Relaxed structures: Fddd Sc2Te3(001) on Fm-3m Xe(100)

3 cells of Sc2Te3(001) on 8 of Xe(100), with [010] along [010]; the film is strained by +4.7% and −1.2% in the plane and −0.2% along its normal. The learned potential PET-MAD placed the film on the substrate, for up to three pairs of terminations. DFT then relaxed up to 6 Å on each side of the interface, with the rest of the substrate held and the rest of the film rigid, and the same atoms of each slab alone.

The interface (48 Sc, 72 Te and 48 Xe atoms), relaxed in r2SCAN+rVV10:
168
Lattice="-8.6563 8.6563 0 -4.3282 -12.9845 0 0 0 56" pbc="T T F"
Xe -6.515 -6.486 6.952
Xe -2.187 -6.486 6.952
Xe -10.844 -2.158 6.952
Xe -6.515 -2.158 6.952
Xe -2.187 -2.158 6.952
Xe -6.515 2.17 6.952
Xe -2.187 2.17 6.952
Xe -6.515 6.498 6.952
Xe -4.339 -8.661 10.11
Xe -8.668 -4.333 10.11
Xe -4.339 -4.333 10.11
Xe -8.668 -0.005 10.11
Xe -4.339 -0.005 10.11
Xe -0.011 -0.005 10.11
Xe -8.668 4.323 10.11
Xe -4.339 4.323 10.11
Xe -6.492 -6.492 13.23
Xe -2.164 -6.492 13.23
Xe -10.82 -2.164 13.23
Xe -6.492 -2.164 13.23
Xe -2.164 -2.164 13.23
Xe -6.492 2.164 13.23
Xe -2.164 2.164 13.23
Xe -6.492 6.492 13.23
Xe -4.328 -8.656 16.291
Xe -8.656 -4.328 16.291
Xe -4.328 -4.328 16.291
Xe -8.656 0 16.291
Xe -4.328 0 16.291
Xe 0 0 16.291
Xe -8.656 4.328 16.291
Xe -4.328 4.328 16.291
Xe -6.511 -2.188 19.311
Xe -6.507 -6.522 19.439
Xe -10.855 -2.174 19.391
Xe -6.494 -10.809 19.455
Xe -10.817 -6.492 19.514
Xe -2.146 -2.093 19.488
Xe -6.465 2.149 19.463
Xe -10.797 2.176 19.463
Xe -4.434 -4.228 22.294
Xe -8.609 -0.164 22.305
Xe -4.303 -12.872 22.529
Xe -8.581 -8.712 22.516
Xe -4.215 -8.496 23.05
Xe -8.67 -4.422 23.078
Xe -8.706 4.234 23.098
Xe -4.425 -0.14 23.713
Te -7.072 -6.764 26.308
Te -3.789 -4.256 26.328
Te -11.025 -2.797 26.305
Te -1.295 -1.006 26.343
Te -8.526 0.472 26.331
Te -5.274 2.979 26.346
Sc -9.041 -4.773 26.744
Sc -3.319 0.951 26.736
Sc -10.485 2.437 26.818
Sc -8.325 -8.388 28.347
Sc -9.777 -1.178 28.348
Sc -5.446 -5.509 28.364
Sc -12.659 -4.052 28.363
Sc -2.553 -2.62 28.368
Sc -6.89 1.716 28.391
Te -6.108 -10.476 28.467
Te -3.364 -7.773 28.522
Te -10.561 -6.311 28.488
Te -7.53 -3.244 28.497
Te -4.811 -0.561 28.51
Te -8.963 3.981 28.539
Te -6.958 -6.875 30.468
Sc -9.052 -4.783 30.489
Te -3.935 -4.134 30.471
Te -11.14 -2.688 30.468
Te -1.186 -1.099 30.471
Te -8.405 0.331 30.477
Sc -3.28 0.991 30.487
Sc -10.496 2.429 30.508
Te -5.366 3.087 30.478
Te -6.105 -10.607 32.528
Te -3.343 -7.611 32.531
Te -10.557 -6.168 32.531
Te -7.547 -3.393 32.528
Te -4.786 -0.397 32.531
Te -8.99 3.82 32.528
Sc -5.444 -5.503 32.59
Sc -12.658 -4.06 32.59
Sc -6.887 1.711 32.59
Sc -4.725 -9.112 34.595
Te -6.914 -6.985 34.586
Sc -9.052 -4.782 34.578
Te -3.97 -4.017 34.583
Te -11.183 -2.574 34.583
Sc -6.167 -1.898 34.595
Te -1.143 -1.214 34.586
Te -8.356 0.229 34.586
Sc -3.281 0.988 34.578
Sc -10.495 2.431 34.578
Te -5.413 3.197 34.583
Sc -7.61 5.315 34.595
Te -6.11 -10.619 36.643
Te -3.337 -7.603 36.644
Te -10.55 -6.16 36.644
Sc -5.444 -5.502 36.579
Sc -12.657 -4.06 36.579
Te -7.553 -3.405 36.643
Te -4.779 -0.389 36.644
Sc -6.886 1.711 36.579
Te -8.995 3.809 36.643
Te -6.825 -7.011 38.698
Te -4.063 -3.992 38.694
Te -11.276 -2.549 38.694
Te -1.054 -1.24 38.698
Te -8.268 0.203 38.698
Te -5.505 3.222 38.694
Sc -4.723 -9.11 38.759
Sc -6.166 -1.897 38.759
Sc -7.609 5.317 38.759
Sc -5.444 -5.504 40.747
Sc -12.658 -4.061 40.747
Sc -6.887 1.709 40.747
Te -6.195 -10.591 40.757
Sc -8.328 -8.39 40.76
Te -3.245 -7.625 40.752
Te -10.459 -6.182 40.752
Te -7.638 -3.377 40.757
Sc -2.557 -2.619 40.76
Sc -9.771 -1.176 40.76
Te -4.688 -0.411 40.752
Te -9.081 3.836 40.757
Sc -4.723 -9.109 42.749
Sc -6.166 -1.896 42.749
Sc -7.609 5.318 42.749
Te -6.826 -7.002 42.81
Te -4.063 -4.004 42.808
Te -11.277 -2.561 42.808
Te -1.055 -1.231 42.81
Te -8.269 0.211 42.81
Te -5.506 3.21 42.808
Sc -8.33 -8.389 44.839
Sc -2.559 -2.618 44.839
Sc -9.773 -1.175 44.839
Te -6.239 -10.475 44.877
Te -3.204 -7.746 44.875
Te -10.417 -6.303 44.875
Te -7.682 -3.261 44.877
Te -4.646 -0.532 44.875
Te -9.125 3.953 44.877
Te -6.795 -6.832 46.79
Te -4.092 -4.17 46.793
Te -11.306 -2.727 46.793
Te -1.024 -1.062 46.79
Te -8.238 0.381 46.79
Te -5.535 3.044 46.793
Sc -4.724 -9.11 46.991
Sc -9.055 -4.78 46.993
Sc -6.167 -1.897 46.991
Sc -3.284 0.991 46.993
Sc -10.497 2.434 46.993
Sc -7.609 5.317 46.991
Sc -8.333 -8.385 48.484
Sc -2.563 -2.614 48.484
Sc -9.776 -1.171 48.484
Te -6.367 -10.358 49.032
Te -3.081 -7.861 49.031
Te -10.295 -6.418 49.031
Te -7.809 -3.144 49.032
Te -4.524 -0.647 49.031
Te -9.252 4.069 49.032

The strained slab of Fddd Sc2Te3(001) alone (48 Sc and 72 Te atoms), relaxed in r2SCAN+rVV10:
120
Lattice="-8.6563 8.6563 0 -4.3282 -12.9845 0 0 0 35.84" pbc="T T F"
Te -7.098 -6.746 6.555
Te -3.799 -4.261 6.555
Te -11.013 -2.818 6.555
Te -1.327 -0.975 6.555
Te -8.54 0.468 6.555
Te -5.242 2.953 6.555
Sc -9.055 -4.782 7.069
Sc -3.284 0.989 7.069
Sc -10.498 2.432 7.069
Sc -8.334 -8.388 8.591
Sc -5.449 -5.503 8.604
Sc -12.662 -4.06 8.604
Sc -2.563 -2.617 8.591
Sc -9.777 -1.175 8.591
Sc -6.891 1.71 8.604
Te -6.084 -10.447 8.78
Te -3.369 -7.774 8.779
Te -10.583 -6.331 8.779
Te -7.527 -3.234 8.78
Te -4.812 -0.56 8.779
Te -8.969 3.98 8.78
Te -6.96 -6.872 10.71
Te -3.935 -4.136 10.71
Te -11.148 -2.693 10.71
Te -1.189 -1.102 10.71
Te -8.403 0.341 10.71
Te -5.377 3.078 10.71
Sc -9.055 -4.783 10.753
Sc -3.284 0.988 10.753
Sc -10.498 2.431 10.753
Te -6.107 -10.609 12.779
Te -3.345 -7.613 12.781
Te -10.559 -6.17 12.781
Sc -5.446 -5.505 12.84
Sc -12.66 -4.062 12.84
Te -7.549 -3.395 12.779
Te -4.788 -0.399 12.781
Sc -6.889 1.709 12.84
Te -8.992 3.818 12.779
Sc -4.727 -9.114 14.845
Te -6.916 -6.987 14.836
Sc -9.054 -4.784 14.829
Te -3.972 -4.019 14.834
Te -11.185 -2.576 14.834
Sc -6.169 -1.9 14.845
Te -1.145 -1.216 14.836
Te -8.358 0.227 14.836
Sc -3.283 0.986 14.829
Sc -10.497 2.429 14.829
Te -5.415 3.195 14.834
Sc -7.612 5.313 14.845
Sc -5.446 -5.504 16.829
Sc -12.659 -4.062 16.829
Sc -6.888 1.709 16.829
Te -6.112 -10.621 16.893
Te -3.339 -7.605 16.894
Te -10.552 -6.162 16.894
Te -7.555 -3.407 16.893
Te -4.781 -0.391 16.894
Te -8.998 3.807 16.893
Te -6.827 -7.013 18.948
Te -4.065 -3.994 18.944
Te -11.278 -2.551 18.944
Te -1.056 -1.242 18.948
Te -8.27 0.201 18.948
Te -5.507 3.22 18.944
Sc -4.725 -9.112 19.009
Sc -6.168 -1.899 19.009
Sc -7.611 5.315 19.009
Te -6.197 -10.593 21.007
Sc -8.33 -8.392 21.01
Te -3.247 -7.627 21.002
Te -10.461 -6.184 21.002
Sc -5.446 -5.506 20.997
Sc -12.66 -4.063 20.997
Te -7.64 -3.38 21.007
Sc -2.559 -2.621 21.01
Sc -9.773 -1.178 21.01
Te -4.69 -0.413 21.002
Sc -6.889 1.707 20.997
Te -9.082 3.834 21.007
Sc -4.725 -9.111 22.999
Sc -6.168 -1.898 22.999
Sc -7.611 5.316 22.999
Te -6.828 -7.004 23.06
Te -4.065 -4.006 23.059
Te -11.279 -2.563 23.059
Te -1.057 -1.233 23.06
Te -8.271 0.209 23.06
Te -5.508 3.208 23.059
Te -6.241 -10.477 25.127
Sc -8.332 -8.391 25.09
Te -3.206 -7.748 25.125
Te -10.419 -6.305 25.125
Te -7.684 -3.263 25.127
Sc -2.561 -2.62 25.09
Sc -9.774 -1.177 25.09
Te -4.648 -0.534 25.125
Te -9.127 3.951 25.127
Te -6.797 -6.834 27.04
Te -4.094 -4.172 27.043
Te -11.307 -2.729 27.043
Te -1.026 -1.063 27.04
Te -8.24 0.379 27.04
Te -5.537 3.042 27.043
Sc -4.726 -9.112 27.241
Sc -9.056 -4.782 27.243
Sc -6.169 -1.899 27.241
Sc -3.286 0.989 27.243
Sc -10.499 2.432 27.243
Sc -7.611 5.315 27.241
Sc -8.335 -8.387 28.734
Sc -2.565 -2.616 28.734
Sc -9.778 -1.173 28.734
Te -6.369 -10.36 29.282
Te -3.083 -7.863 29.281
Te -10.297 -6.42 29.281
Te -7.811 -3.146 29.282
Te -4.526 -0.649 29.281
Te -9.254 4.067 29.282
